Relaxed surfaces of SLa2Ni2 (R-3m)

Miller indices refer to the conventional cell with roughly a = 4.1 Å, c = 21.8 Å. A slab's termination, or an adsorbate's site, needn't be the most stable one. Unless it was free, the lattice is the bulk crystal's, which may come from another functional.

A (01-15) slab (12 La, 12 Ni and 6 S atoms), relaxed in PBEsol:
30
Lattice="4.0073 0 0 2.0036 9.5793 0 0 0 30.3756" pbc="T T F"
Ni 4.007 3.289 8.098
La 2.004 5.333 8.181
S 4.007 7.493 8.199
La 4.007 0.159 8.505
Ni 2.004 2.335 8.751
Ni 2.004 0.951 10.572
La 4.007 3.228 10.838
S 2.004 5.415 11.01
La 4.007 7.584 11.223
Ni 4.007 0.197 11.438
Ni 2.004 8.454 13.349
La 2.004 1.129 13.623
S 4.007 3.296 13.81
La 2.004 5.47 13.995
Ni 4.007 7.718 14.253
Ni 4.007 6.351 16.123
La 2.004 8.6 16.38
S 2.004 1.195 16.566
La 4.007 3.362 16.753
Ni 2.004 5.616 17.026
Ni 2.004 4.293 18.938
La 4.007 6.486 19.153
S 2.004 8.655 19.365
La 2.004 1.263 19.537
Ni 4.007 3.54 19.803
Ni 4.007 2.156 21.625
La 2.004 4.332 21.871
S 4.007 6.576 22.177
La 2.004 8.737 22.195
Ni 2.004 1.201 22.278

A (01-18) slab (24 La, 24 Ni and 12 S atoms), relaxed in PBEsol:
60
Lattice="8.0146 0 0 0 11.998 0 0 0 28.8922" pbc="T T F"
S 0 0.47 7.891
La 1.912 2.377 8.564
La 6.103 2.377 8.564
Ni 2.006 5.342 8.92
Ni 6.008 5.342 8.92
Ni 0 4.253 9.369
Ni 4.007 4.261 9.355
La 0 7.27 9.451
La 4.007 7.265 9.47
S 2.014 9.286 9.99
S 6 9.286 9.99
La 0 11.414 10.545
Ni 4.007 2.377 10.667
La 4.007 11.353 10.76
Ni 0 2.485 10.857
Ni 2.017 1.487 11.393
Ni 5.997 1.487 11.393
La 2.015 4.614 11.594
La 6 4.614 11.594
S 0 6.692 12.239
S 4.007 6.692 12.25
La 1.999 8.746 12.94
La 6.016 8.746 12.94
Ni 1.994 11.762 12.933
Ni 6.021 11.762 12.933
La 4.007 1.883 13.74
Ni 0 10.833 13.665
Ni 4.007 10.852 13.668
La 0 1.889 13.755
S 2.008 3.968 14.446
S 6.006 3.968 14.446
La 0 6.046 15.137
La 4.007 6.053 15.152
Ni 0 9.1 15.227
Ni 4.007 9.081 15.224
Ni 1.994 8.171 15.959
Ni 6.021 8.171 15.959
La 1.999 11.187 15.952
La 6.016 11.187 15.952
S 4.007 1.243 16.642
S 0 1.243 16.653
La 2.015 3.321 17.298
La 6 3.321 17.298
Ni 2.017 6.448 17.499
Ni 5.997 6.448 17.499
Ni 0 5.45 18.036
La 4.007 8.58 18.132
Ni 4.007 5.558 18.225
La 0 8.519 18.348
S 2.014 10.648 18.902
S 6 10.648 18.902
La 0 0.665 19.441
La 4.007 0.67 19.422
Ni 0 3.682 19.524
Ni 4.007 3.674 19.537
Ni 2.006 2.593 19.972
Ni 6.008 2.593 19.972
La 1.912 5.558 20.328
La 6.103 5.558 20.328
S 0 7.465 21.001

A (0001) slab (8 La, 8 Ni and 4 S atoms), relaxed in PBEsol:
20
Lattice="4.0073 0 0 0 6.9408 0 0 0 30.912" pbc="T T F"
S 0 6.925 8.125
La 2.004 1.074 9.686
La 0 4.718 9.8
Ni 2.004 3.462 11.543
Ni 0 2.322 11.625
Ni 2.004 5.783 11.6
Ni 0 0.016 11.755
La 2.004 1.161 13.646
La 0 4.623 13.632
S 0 2.319 15.453
S 2.004 5.779 15.459
La 2.004 3.474 17.28
La 0 6.937 17.266
Ni 2.004 1.14 19.157
Ni 0 2.315 19.312
Ni 2.004 5.775 19.287
Ni 0 4.635 19.369
La 2.004 3.379 21.112
La 0 0.083 21.226
S 2.004 1.172 22.787

A (10-17) slab (12 La, 12 Ni and 6 S atoms), relaxed in PBEsol:
30
Lattice="4.0073 0 0 -2.0036 11.1301 0 0 0 28.3604" pbc="T T F"
Ni 0 2.404 8.129
La 0 5.563 8.158
S 0 8.573 8.253
La 2.004 0.335 8.54
Ni 2.004 3.464 8.62
Ni 2.004 5.16 10.175
La 2.004 8.176 10.324
S 2.004 11.105 10.593
La 0 2.908 10.844
Ni 0 5.997 11.011
Ni 0 7.687 12.59
La 0 10.704 12.748
S 2.004 2.517 12.994
La 2.004 5.466 13.242
Ni 2.004 8.501 13.397
Ni 2.004 10.204 14.963
La 0 2.108 15.118
S 0 5.058 15.367
La 0 8.001 15.612
Ni 0 11.018 15.771
Ni 2.004 1.578 17.35
La 2.004 4.667 17.517
S 2.004 7.6 17.767
La 2.004 10.529 18.036
Ni 0 2.414 18.185
Ni 0 4.111 19.741
La 0 7.24 19.82
S 0 10.131 20.108
La 2.004 2.012 20.203
Ni 2.004 5.171 20.232
